Relaxed surfaces of AcRbSiO4 (Pnma)

Miller indices refer to the conventional cell with roughly a = 7.6 Å, b = 5.6 Å, c = 9.9 Å. A slab's termination, or an adsorbate's site, needn't be the most stable one. Unless it was free, the lattice is the bulk crystal's, which may come from another functional.

A (210) slab (16 Ac, 64 O, 16 Rb and 16 Si atoms), relaxed in r2SCAN with the first 48 atoms held:
112
Lattice="9.8331 0 0 0 13.6533 0 0 0 29.0117" pbc="T T F"
Ac 6.801 5.657 12.128
Ac 7.949 12.483 12.128
O 4.178 5.585 12.234
O 0.739 12.412 12.234
Si 8.998 2.156 12.257
Si 5.751 8.983 12.257
O 8.205 3.538 12.627
O 6.544 10.365 12.627
Rb 5.752 1.805 12.778
Rb 8.997 8.631 12.778
Rb 0.836 5.022 13.069
Rb 4.081 11.849 13.069
O 3.289 3.288 13.22
O 1.628 10.115 13.22
O 9.094 1.242 13.613
Si 4.082 4.671 13.59
O 5.655 8.068 13.613
Si 0.835 11.497 13.59
Ac 1.884 1.17 13.719
Ac 3.032 7.997 13.719
O 5.624 4.351 14.064
O 9.126 11.178 14.064
O 8.205 5.988 14.279
O 6.544 12.814 14.279
O 3.289 5.532 14.733
O 1.628 12.358 14.733
O 4.209 0.342 14.948
O 0.707 7.168 14.948
Ac 7.949 3.523 15.292
Ac 6.801 10.349 15.292
Si 5.751 0.022 15.422
O 0.739 3.451 15.398
Si 8.998 6.849 15.422
O 4.178 10.278 15.398
O 6.544 1.404 15.792
O 8.205 8.231 15.792
Rb 5.752 6.497 15.943
Rb 8.997 13.324 15.943
Rb 4.081 2.888 16.233
Rb 0.836 9.715 16.233
O 1.628 1.154 16.384
O 3.289 7.981 16.384
Si 0.835 2.537 16.754
O 9.094 5.934 16.778
Si 4.082 9.363 16.754
O 5.655 12.761 16.778
Ac 1.884 5.863 16.884
Ac 3.032 12.689 16.884
O 6.851 3.279 8.21
O 7.898 10.106 8.21
O 4.411 4.525 8.739
O 0.506 11.352 8.739
Si 5.965 4.302 9.116
Si 8.785 11.128 9.116
Ac 6.623 1.115 9.218
Ac 8.127 7.942 9.218
O 4.141 1.068 9.297
O 0.776 7.894 9.297
Rb 9.259 4.023 9.431
O 6.762 5.719 9.391
Rb 5.491 10.85 9.431
O 7.988 12.545 9.391
Rb 0.918 0.256 9.595
Rb 3.998 7.083 9.595
O 1.703 5.421 10.191
O 3.214 12.247 10.191
Si 0.93 6.809 10.525
Si 3.987 13.636 10.525
Ac 3.248 3.46 10.611
O 5.845 3.512 10.602
Ac 1.669 10.287 10.611
O 8.904 10.339 10.602
O 9.194 6.464 10.947
O 5.556 13.291 10.947
O 8.184 1.3 11.106
O 6.566 8.126 11.106
O 3.255 0.829 11.705
O 0.683 2.453 11.705
O 1.661 7.656 11.705
O 4.234 9.279 11.705
O 9.15 2.24 17.307
O 6.578 3.864 17.306
O 5.599 9.067 17.307
O 8.172 10.69 17.306
O 1.65 3.393 17.906
O 3.267 10.22 17.906
O 4.278 5.055 18.064
O 0.639 11.882 18.064
O 3.988 1.181 18.409
Ac 6.585 1.233 18.401
O 0.929 8.008 18.409
Ac 8.164 8.059 18.401
Si 5.846 4.71 18.487
Si 8.903 11.537 18.487
O 6.619 6.099 18.821
O 8.13 12.925 18.821
Rb 8.915 4.437 19.417
Rb 5.835 11.264 19.417
Rb 0.574 0.67 19.581
O 1.845 5.801 19.621
Rb 4.343 7.496 19.581
O 3.071 12.627 19.621
O 5.692 3.625 19.714
O 9.057 10.452 19.714
Ac 3.21 3.578 19.794
Ac 1.706 10.404 19.794
Si 3.868 0.391 19.895
Si 1.048 7.218 19.895
O 5.422 0.168 20.273
O 9.327 6.994 20.273
O 2.982 1.414 20.802
O 1.935 8.24 20.802

A (101) slab (8 Ac, 32 O, 8 Rb and 8 Si atoms), relaxed in r2SCAN with the first 24 atoms held:
56
Lattice="5.66 0 0 0 12.4482 0 0 0 27.4395" pbc="T T F"
O 2.892 8.874 11.463
O 5.598 8.874 11.463
Si 4.245 7.961 11.581
Ac 4.245 4.732 11.856
Ac 1.415 10.963 11.865
O 4.245 1.987 12.111
Rb 1.415 2.308 12.315
Si 4.245 0.418 12.605
O 4.245 7.094 12.979
Rb 1.415 7.212 13.34
O 2.892 0.078 13.46
O 5.598 0.078 13.46
O 0.062 4.603 13.98
O 2.768 4.603 13.98
Rb 4.245 9.917 14.099
O 1.415 10.035 14.461
Si 1.415 4.262 14.834
Rb 4.245 2.373 15.124
O 1.415 2.694 15.328
Ac 4.245 6.166 15.575
Ac 1.415 12.397 15.584
Si 1.415 9.168 15.858
O 0.062 8.255 15.976
O 2.768 8.255 15.976
Rb 4.245 5.115 7.905
O 0.042 0.037 8.143
O 2.788 0.037 8.143
O 1.415 5.654 8.517
Rb 4.245 10.272 8.474
Si 1.415 12.066 8.866
O 1.415 10.408 9.238
Ac 4.245 1.372 9.551
Si 1.415 4.604 9.795
Ac 1.415 7.778 9.779
O 0.046 3.723 9.89
O 2.784 3.723 9.89
O 1.415 0.389 10.341
O 4.245 6.97 10.262
O 1.415 5.645 11.104
O 4.245 11.909 11.275
O 1.415 5.22 16.165
O 4.245 11.484 16.335
O 4.245 4.292 17.098
O 1.415 10.159 17.177
O 2.876 0.957 17.549
O 5.614 0.957 17.549
Si 4.245 0.077 17.645
Ac 4.245 9.351 17.661
Ac 1.415 3.309 17.889
O 4.245 6.721 18.202
Si 4.245 5.063 18.574
O 4.245 11.475 18.923
Rb 1.415 6.857 18.966
O 2.872 4.643 19.297
O 5.618 4.643 19.297
Rb 1.415 12.015 19.534

A (001) slab (8 Ac, 32 O, 8 Rb and 8 Si atoms), relaxed in r2SCAN with the first 28 atoms held:
56
Lattice="5.66 0 0 0 7.6334 0 0 0 34.4184" pbc="T T F"
Ac 1.415 3.822 12.867
O 2.892 6.041 13.123
O 5.598 6.041 13.123
Rb 4.245 1.129 13.915
Si 4.245 5.574 13.916
O 1.415 1.487 14.044
O 4.245 3.939 14.012
O 1.415 3.694 15.49
O 4.245 6.146 15.458
Si 1.415 2.059 15.586
Rb 1.415 6.504 15.587
O 0.062 1.593 16.379
O 2.768 1.593 16.379
Ac 4.245 3.811 16.635
Ac 4.245 7.628 17.783
O 0.062 5.409 18.04
O 2.768 5.409 18.04
Rb 1.415 2.687 18.832
Si 1.415 5.876 18.833
O 1.415 7.511 18.929
O 4.245 2.329 18.96
O 4.245 0.122 20.406
O 1.415 5.304 20.375
Si 4.245 1.758 20.502
Rb 4.245 4.946 20.503
O 2.892 2.224 21.295
O 5.598 2.224 21.295
Ac 1.415 0.006 21.552
O 0.062 5.636 8.209
O 2.768 5.636 8.209
Ac 4.245 7.472 8.207
Rb 1.415 2.91 8.787
Si 1.415 6.06 8.981
O 1.415 0.076 9.121
O 4.245 2.135 9.106
O 1.415 5.429 10.509
Rb 4.245 4.834 10.572
O 4.245 0.065 10.673
Si 4.245 1.722 10.681
O 2.897 2.233 11.452
O 5.593 2.233 11.452
Ac 1.415 0.028 11.754
Ac 1.415 3.845 22.664
O 2.897 6.049 22.967
O 5.593 6.049 22.967
O 4.245 3.881 23.746
Si 4.245 5.539 23.737
Rb 4.245 1.018 23.847
O 1.415 1.612 23.91
O 1.415 3.893 25.298
O 4.245 5.952 25.312
Si 1.415 2.243 25.438
Rb 1.415 6.726 25.631
O 0.062 1.82 26.209
O 2.768 1.82 26.209
Ac 4.245 3.655 26.211

A (111) slab (12 Ac, 48 O, 12 Rb and 12 Si atoms), relaxed in r2SCAN with the first 34 atoms held:
84
Lattice="9.5028 0 0 3.3712 10.8333 0 0 0 28.421" pbc="T T F"
O 5.195 2.851 11.924
Ac 2.533 3.14 11.909
Rb 8.187 1.907 12.077
Rb 4.687 0.001 12.217
Ac 4.209 9.601 12.385
O 11.051 9.891 12.37
O 9.872 4.316 12.712
O 7.378 5.192 12.935
Rb 11.124 6.935 12.919
O 0.941 1.117 13.555
O 3.723 4.88 13.686
O 4.614 7.429 13.737
Si 8.692 4.697 13.779
Si 10.619 10.038 13.942
Ac 7.275 7.605 13.967
O 3.435 1.855 14.078
O 6.085 10.086 14.141
O 6.789 0.747 14.28
O 9.439 8.979 14.343
Si 2.255 0.795 14.479
Ac 5.599 3.228 14.454
Si 4.182 6.137 14.642
O 8.26 3.404 14.684
O 9.151 5.953 14.735
O 11.933 9.716 14.866
Rb 1.75 3.899 15.502
O 5.496 5.641 15.486
O 3.002 6.517 15.709
Ac 8.665 1.232 16.036
O 1.823 0.942 16.051
Rb 4.816 -0.001 16.204
Rb 4.687 8.926 16.344
Ac 10.341 7.693 16.512
O 7.679 7.983 16.497
Rb 2.284 3.97 7.853
O 1.604 0.935 8.205
O 3.385 6.302 8.447
Rb 5.003 8.318 8.441
Ac 3.921 0.666 8.731
O 10.375 7.063 9.188
O 4.293 2.899 9.492
Si 2.382 6.594 9.648
O 7.948 9.365 9.581
Si 1.005 1.114 9.72
O 7.194 6.791 9.678
O 6.034 1.076 10.026
O 9.393 0.006 10.139
O 10.158 2.666 10.084
O 6.934 3.648 10.055
Ac 10.555 9.427 10.066
Si 5.694 2.68 10.355
Ac 8.862 5.147 10.425
O 2.122 5.262 10.592
O 2.94 7.871 10.582
Si 7.521 8.093 10.556
O 2.375 0.775 10.667
Rb 5.086 5.758 11.128
O 6.265 8.517 11.511
O 8.782 7.802 11.564
O 6.609 2.317 16.91
O 4.092 3.031 16.857
Rb 7.788 5.075 17.293
O 9.934 2.962 17.839
O 10.753 5.572 17.829
O 10.499 10.058 17.754
Si 5.353 2.74 17.865
Ac 4.012 5.686 17.996
Si 7.18 8.153 18.066
O 2.716 8.167 18.337
O 3.481 10.827 18.282
Ac 2.319 1.406 18.355
O 5.94 7.185 18.366
O 6.84 9.757 18.395
O 5.68 4.042 18.743
Si 11.869 9.719 18.701
O 4.926 1.468 18.84
Si 10.492 4.239 18.773
O 8.581 7.934 18.929
O 2.499 3.77 19.233
Ac 8.953 10.167 19.69
Rb 7.871 2.515 19.98
O 9.489 4.531 19.974
O 11.27 9.899 20.216
Rb 10.59 6.863 20.568
